Relaxed crystal structures

CdGaPS (R3m), relaxed in HSE06:
{"group": "R3m", "cell": {"a": 3.961, "c": 19.987}, "sites": [["Cd", "3a", 0, 0, 0], ["Ga", "3a", 0, 0, 0.4954], ["P", "3a", 0, 0, 0.1266], ["S", "3a", 0, 0, 0.612]]}

CuHg2GaSe4 (I-42m), relaxed in HSE06:
{"group": "I-42m", "cell": {"a": 5.88, "c": 11.862}, "sites": [["Cu", "2a", 0, 0, 0], ["Hg", "4d", 0, 0.5, 0.25], ["Ga", "2b", 0, 0, 0.5], ["Se", "8i", 0.2521, 0.2521, 0.1101]]}
